Relaxed structures: amorphous Sb16Ge11.5Ga10S62.5

A learned potential made each cell by melting and quenching, and set its density. DFT then relaxed only the atoms.

A cell of the glass (Ga8Ge9S49Sb12), relaxed in r2SCAN-D3:
78
Lattice="12.7777 0 0 0 12.7777 0 0 0 12.7777" pbc="T T T"
S 9.035 9.935 0.144
S 12.355 11.607 0.177
S 7.421 0.055 0.645
Ga 1.466 12.699 1.021
S 1.539 2.173 1.211
S 5.566 9.862 1.288
Sb 9.514 2.505 1.882
S 12.532 8.282 1.873
Sb 7.638 10.79 2.024
S 9.538 4.851 2.55
S 2.982 7.778 2.687
S 1.748 11.419 2.952
Ge 0.508 2.655 3.106
Sb 10.356 8.36 3.131
Ge 1.358 9.154 3.145
S 11.373 1.503 3.231
Ga 4.893 8.95 3.221
S 0.293 4.844 3.382
S 5.086 1.15 3.537
S 6.424 7.271 3.476
S 10.522 10.662 3.941
S 3.771 4.722 4.171
Ga 10.906 4.98 4.32
S 8.388 1.219 4.571
S 1.601 1.814 4.843
Ga 3.79 2.47 4.799
Sb 12.663 11.53 4.813
S 4.518 10.46 4.852
Ge 5.6 5.983 5.003
S 10.907 7.108 5.11
S 0.906 9.323 5.295
Sb 6.203 0.333 5.547
Sb 2.057 6.106 5.487
S 7.279 4.721 5.577
S 10.826 3.687 6.219
Ge 9.629 1.835 6.305
S 4.355 6.949 6.591
Ga 4.799 9.315 6.75
S 4.755 2.127 6.881
S 7.03 9.435 7.016
S 11.011 0.25 7.137
S 1.82 12.459 7.077
Ga 6.595 3.473 7.294
S 1.762 4.637 7.471
Sb 0.292 1.585 7.686
S 8.066 1.869 7.918
S 12.688 7.651 8.074
S 9.462 6.131 8.242
S 3.346 9.409 8.463
S 9.86 9.798 8.807
S 6.106 4.924 9.044
Ge 0.927 5.972 9.106
Ge 10.676 7.745 9.075
Ge 7.621 9.503 9.128
Sb 2.572 11.583 9.229
S 0.224 10.639 9.686
Ga 7.96 6.169 9.873
S 6.756 11.319 10.142
S 0.437 1.38 10.167
S 12.48 4.523 10.304
S 2.617 6.667 10.376
S 9.776 12.731 10.421
Sb 9.399 2.726 10.593
S 3.566 2.874 10.59
S 6.94 7.996 10.572
Ga 12.007 12.43 10.818
Ge 5.595 3.716 10.893
S 7.055 2.086 11.226
S 10.927 7.798 11.279
S 8.804 5.039 11.731
Ge 8.272 11.645 11.754
Sb 2.786 4.762 11.998
Sb 0.677 9.543 11.95
Sb 11.238 5.535 12.236
S 3.024 10.255 12.257
S 3.201 12.299 12.449
S 5.193 5.181 12.504
S 10.934 2.576 12.604

A cell of the glass (Ga8Ge9S51Sb14), relaxed in r2SCAN-D3:
82
Lattice="13.0078 0 0 0 13.0078 0 0 0 13.0078" pbc="T T T"
S 7.289 4.255 0.05
S 1.313 0.054 0.384
S 4.419 1.626 0.645
Ge 3.361 5.91 0.594
S 12.951 1.51 0.901
S 1.713 4.509 0.865
Ga 12.864 5.78 0.885
S 3.091 8.097 0.866
S 11.057 4.361 1.071
Ge 0.307 11.097 1.091
S 9.904 8.161 1.18
Sb 7.339 6.304 1.442
S 11.248 11.493 1.65
Sb 7.229 1.61 2.292
S 4.916 5.585 2.269
S 6.006 9.166 2.419
Sb 3.64 0.185 2.538
S 0.158 7.25 2.527
Ge 11.111 7.759 3.002
Sb 4.028 7.894 3.134
S 1.251 10.646 3.064
S 9.446 0.758 3.164
S 2.271 2.049 3.298
S 7.835 3.741 3.452
Sb 10.205 3.276 3.688
Ga 12.106 11.067 3.733
S 5.688 0.732 3.957
S 9.999 6.1 4.127
Sb 6.569 10.418 4.475
S 11.016 9.268 4.604
S 4.211 10.315 5.232
S 12.013 12.752 5.254
Ge 2.763 2.502 5.416
Sb 9.651 0.097 5.62
S 4.136 4.188 5.688
S 7.525 8.563 5.713
S 1.467 7.051 5.955
S 10.287 2.428 6.308
S 0.855 2.938 6.443
S 3.267 0.536 6.489
S 8.104 5.189 6.601
Sb 10.058 6.86 6.553
S 6.806 2.033 7.014
Ga 3.001 5.688 6.983
S 4.919 7.088 7.024
Ga 4.449 9.333 7.237
S 11.581 5.195 7.474
S 9.962 10.461 7.516
Ge 0.351 6.572 7.805
Ga 8.015 9.413 7.779
Ge 0.437 10.084 7.761
Sb 8.617 3.216 8.099
Ga 6.781 6.386 8.138
Sb 1.658 1.444 8.213
S 6.097 10.64 8.332
Sb 5.203 0.96 8.583
S 12.409 8.311 8.784
S 1.872 5.448 8.933
S 2.916 9.59 8.891
S 3.552 2.646 9.235
S 8.179 7.722 9.203
S 12.667 11.657 9.316
S 9.312 0.022 9.542
S 6.386 4.657 9.52
Ge 10.541 11.131 9.567
Sb 4.796 10.035 10.45
S 12.131 3.205 10.658
S 6.394 1.701 10.856
S 3.699 12.163 11.036
S 9.814 9.981 11.306
Ga 8.26 0.351 11.485
S 4.003 5.294 11.592
Ge 6.192 5.497 11.575
Sb 10.521 4.747 11.698
Sb 11.672 1.09 11.837
S 12.244 6.609 11.769
Ge 5.286 0.238 12.168
S 6.832 7.481 12.332
S 0.425 9.667 12.429
Ga 11.369 8.747 12.469
S 6.947 11.86 12.649
S 9.5 1.706 12.784

A cell of the glass (Ga8Ge9S49Sb12), relaxed in r2SCAN-D3:
78
Lattice="12.7777 0 0 0 12.7777 0 0 0 12.7777" pbc="T T T"
Sb 7.823 4.007 0.135
S 7.322 7.214 0.584
S 11.869 0.122 0.681
S 5.323 4.069 0.813
Ge 12.365 6.861 0.799
Sb 4.976 6.634 1.07
S 1.562 5.754 1.165
Sb 0.731 1.799 1.44
S 8.105 1.841 1.402
S 2.984 9.163 1.498
S 11.78 3.462 2.025
Sb 8.58 10.011 2.361
S 6.135 10.244 2.491
S 3.867 1.257 2.588
S 9.1 4.96 2.755
Ga 7.62 6.686 2.817
Ga 4.879 3.262 2.935
S 11.787 7.139 2.932
Ge 8.349 2.979 3.331
Sb 1.371 9.459 3.341
S 5.464 6.473 3.448
Sb 0.969 5.775 3.583
Sb 6.409 12.267 3.859
S 8.717 8.23 4.022
S 3.086 11.093 4.034
S 8.822 11.808 4
S 0.45 1.056 4.123
Ge 11.8 2.839 4.132
S 3.062 4.157 4.17
Ga 2.593 1.923 4.346
S 6.508 3.022 4.516
S 2.137 7.52 4.736
S 9.825 2.163 4.865
S 12.617 4.502 5.366
Sb 6.037 8.836 5.834
Ga 3.523 11.783 6.087
S 3.764 1.333 6.24
S 5.829 11.324 6.281
S 11.19 7.332 6.581
S 11.581 10.801 6.746
Sb 8.861 6.562 6.795
S 5.975 5.086 7.444
S 4.139 8.507 7.428
S 7.785 8.626 7.51
S 0.326 1.673 7.831
Ga 0.053 12.244 7.882
Ge 11.622 8.945 7.993
S 2.289 11.505 7.965
Ga 2.467 1.075 8.153
S 2.681 5.366 8.285
Ge 4.535 6.554 8.349
S 9.009 12.377 8.396
S 0.941 8.637 8.715
S 12.315 5.167 9.117
S 9.071 5.786 9.167
Ge 6.976 5.225 9.469
Ge 1.201 6.548 9.464
S 6.22 10.61 9.644
S 10.229 9.041 9.75
S 3.862 1.332 9.907
Ge 10.033 11.223 9.952
S 12.23 11.957 10.241
Sb 7.274 12.774 10.176
S 5.606 6.81 10.32
S 6.796 3.351 10.629
S 10.227 2.472 10.813
S 2.945 10.353 10.932
Ga 11.777 4.186 11.054
S 2.271 6.792 11.426
Ge 11.819 1.122 11.472
S 0.716 2.628 11.582
Sb 3.076 0.026 11.788
Sb 5.334 10.102 11.823
S 8.945 11.789 11.792
Ga 1.819 8.864 12.368
S 10.862 5.684 12.478
S 5.322 12.435 12.673
S 12.402 8.928 12.755

A cell of the glass (Ga8Ge9S49Sb12), relaxed in r2SCAN-D3:
78
Lattice="12.7777 0 0 0 12.7777 0 0 0 12.7777" pbc="T T T"
S 7.1 8.334 0.006
Sb 7.625 1.409 0.136
S 11.487 11.391 0.179
S 7.981 11.769 0.539
Ge 9.894 4.109 0.797
S 3.95 7.009 0.773
S 2.463 4.076 1.146
S 11.973 4.898 1.059
Ga 8.895 7.396 1.055
S 9.54 2.039 1.549
Ga 5.339 8.63 1.476
S 0.239 8.773 1.522
S 4.489 10.702 1.475
Sb 1.988 1.681 1.602
S 5.801 1.261 1.867
S 8.509 5.388 1.954
Ge 6.305 11.856 1.965
Ge 12.322 10.802 2.17
S 9.561 8.851 2.672
S 12.654 2.192 2.84
Sb 4.161 4.561 2.777
S 1.317 11.78 3.171
S 6.122 7.891 3.539
S 10.864 11.609 3.668
S 2.852 6.524 3.938
Ge 12.481 0.327 4.042
Ge 7.866 9.332 3.977
S 7.053 11.404 4.055
S 3.313 2.68 4.301
Sb 0.434 5.945 4.29
S 12.465 8.12 5.031
Ga 4.365 7.986 5.148
Sb 5.446 1.68 5.212
S 9.38 5.57 5.431
S 3.281 9.923 5.415
Sb 11.357 3.218 5.769
Ga 10.396 7.572 5.792
S 6.305 3.811 5.922
S 8.677 9.054 6.015
S 12.23 0.941 6.171
S 0.569 4.716 6.539
Sb 4.217 4.907 6.74
S 5.419 7.031 6.816
S 4.55 0.565 7.325
S 0.511 11.002 7.317
S 8.245 12.422 7.314
Ge 2.272 9.695 7.365
Ge 9.402 5.295 7.664
S 2.038 7.462 7.924
S 10.387 3.324 8.013
S 10.787 7.141 8.139
Sb 6.699 10.66 8.109
Sb 10.077 11.052 8.201
Ga 0.076 6.226 8.315
S 1.291 1.685 8.673
S 7.738 5.972 8.88
S 4.286 4.342 9.091
S 3.425 10.282 9.149
Ge 5.591 1.093 9.219
S 7.373 2.319 9.189
S 8.467 9.881 9.651
Sb 0.617 11.995 9.663
S 11.036 12.721 9.68
Ga 6.486 4.295 9.813
S 5.271 7.67 10.094
S 6.205 11.923 10.217
Sb 2.945 8.124 10.332
S 0.014 9.338 10.343
S 0.58 5.488 10.371
Sb 2.275 2.589 10.58
S 4.22 1.063 10.985
S 9.757 4.261 11.357
Ga 11.545 5.579 11.715
S 6.245 4.476 12.037
S 10.375 7.698 12.006
Ga 5.648 6.602 12.066
S 0.733 1.578 12.174
Ge 11.968 9.297 12.357

A cell of the glass (Ga7Ge9S48Sb13), relaxed in r2SCAN-D3:
77
Lattice="12.7385 0 0 0 12.7385 0 0 0 12.7385" pbc="T T T"
S 7.967 7.708 0.493
S 7.077 4.554 0.944
S 0.545 11.183 0.923
S 10.948 5.635 0.971
S 5.508 10.47 0.976
S 7.13 0.924 1.315
Ge 10.501 3.503 1.319
Ga 11.386 10.001 1.345
S 1.766 5.483 1.624
S 12.451 2.515 1.782
S 9.603 11.248 1.888
Ga 6.683 8.631 2.003
S 3.666 0.807 2.157
S 4.784 7.44 2.586
Sb 3.863 4.851 2.798
Ge 0.603 4.209 2.984
S 9.235 3.306 3.123
Sb 10.238 6.309 3.236
Sb 4.965 11.787 3.156
S 11.329 8.671 3.311
Sb 1.631 0.655 3.597
S 2.991 10.31 3.642
Ga 9.444 10.024 3.736
Sb 10.13 1.075 3.875
S 7.404 9.177 4.039
S 2.097 3.053 4.209
S 6.729 5.25 4.472
S 12.115 5.294 4.471
S 3.205 5.755 4.988
Sb 5.222 7.123 5.033
S 7.889 0.982 5.073
S 11.812 1.916 5.466
Ge 3.005 10.793 5.822
S 10.021 11.025 5.751
S 2.597 0.27 5.871
S 5.188 10.636 6.256
Sb 6.609 3.81 6.479
S 9.04 3.685 6.629
S 9.593 7.222 6.617
Ge 8.61 12.488 6.76
S 1.756 9.48 7.047
Sb 12.165 0.269 7.297
Ge 8.968 5.488 7.898
S 6.739 5.646 8.195
S 3.147 6.481 8.219
S 9.936 0.639 8.283
Sb 9.973 9.009 8.262
Ge 5.165 11.383 8.324
S 7.124 12.374 8.504
Sb 12.444 5.378 8.657
S 12.207 7.986 8.825
S 0.079 2.08 8.85
Ga 2.866 8.613 8.927
S 3.071 12.272 8.903
S 3.683 3.218 9.013
Ga 2.16 1.706 9.606
S 10.23 5.051 9.691
S 4.888 9.631 9.682
S 8.336 8.141 9.795
Ge 3.014 5.114 9.967
S 12.468 11.334 9.989
S 6.747 2.94 10.682
Ga 12.692 9.205 10.729
S 0.889 5.018 10.758
S 5.38 0.123 11.148
S 2.067 8.639 11.066
Sb 6.634 5.351 11.321
Sb 3.375 11.381 11.275
S 8.611 11.367 11.509
Ga 8.88 9.129 11.748
S 2.02 0.993 11.787
S 4.188 5.637 11.784
Sb 12.43 0.029 11.974
S 9.798 2.466 12.265
S 11.118 8.609 12.279
Ge 6.814 12.008 12.585
Ge 7.597 2.662 12.688

A cell of the glass (Ga8Ge9S48Sb12), relaxed in r2SCAN-D3:
77
Lattice="12.7228 0 0 0 12.7228 0 0 0 12.7228" pbc="T T T"
S 8.134 1.789 0.049
Ge 5.182 9.277 0.206
S 6.78 10.794 0.279
Sb 12.439 10.637 0.35
Ge 9.728 0.651 1.011
S 3.32 10.026 1.06
S 4.423 3.98 1.349
S 5.815 7.463 1.266
Ge 11.452 3.854 1.423
Ge 1.972 2.618 1.562
S 9.55 8.486 1.713
S 11.475 1.649 1.931
S 0.678 4.516 2.167
Ga 6.417 11.61 2.314
S 5.263 0.754 2.557
S 9.767 4.788 2.581
S 12.234 11.164 2.783
S 8.688 12.428 2.889
Sb 10.027 10.37 3.041
Ge 4.746 4.971 3.324
S 3.152 6.509 3.52
S 6.77 5.885 3.577
Sb 3.315 12.549 3.671
S 2.132 1.963 3.801
S 6.393 10.057 3.963
Ge 10.138 4.854 4.809
Sb 4.592 8.059 4.785
S 4.858 3.497 5.019
S 2.592 9.361 5.121
Sb 11.597 7.976 5.217
Ga 6.799 4.586 5.39
S 9.412 6.858 5.384
S 10.107 9.998 5.358
S 12.169 4.564 5.567
S 8.684 3.399 5.936
Ga 6.25 11.255 5.95
S 4.308 12.553 6.038
S 8.151 12.306 6.511
Sb 0.331 1.19 6.998
S 2.063 2.938 7.109
Sb 4.161 5.708 7.254
S 6.679 5.939 7.309
S 5.646 9.591 7.339
Sb 3.313 10.32 7.312
S 12.394 8.223 7.465
Ga 11.786 4.427 7.841
Ga 8.198 4.314 8.16
S 3.039 7.692 8.308
S 11.414 2.294 8.433
Ge 8.738 11.243 8.399
S 8.563 8.998 8.544
S 9.965 5.622 8.693
S 1.38 12.474 8.686
Ga 10.825 9.109 8.803
S 10.929 11.405 8.771
S 0.581 5.486 9.137
Ge 1.984 3.836 9.189
Sb 3.419 1.021 9.347
S 4.159 4.459 9.295
S 7.234 2.946 9.584
S 7.53 12.158 10.011
Sb 8.964 1.391 10.419
Ge 3.095 8.093 10.523
S 1.689 9.766 10.507
S 5.234 8.686 10.763
S 1.995 2.433 10.856
S 11.219 8.053 10.944
Ga 10.327 5.811 11.005
S 4.402 12.33 11.021
Sb 8.936 8.724 11.845
S 11.318 3.99 11.906
Ga 2.712 11.258 11.949
S 8.397 6.357 12.013
S 2.606 6.557 12.045
Sb 4.944 5.805 12.358
S 10.252 11.665 12.402
S 1.056 12.571 12.711
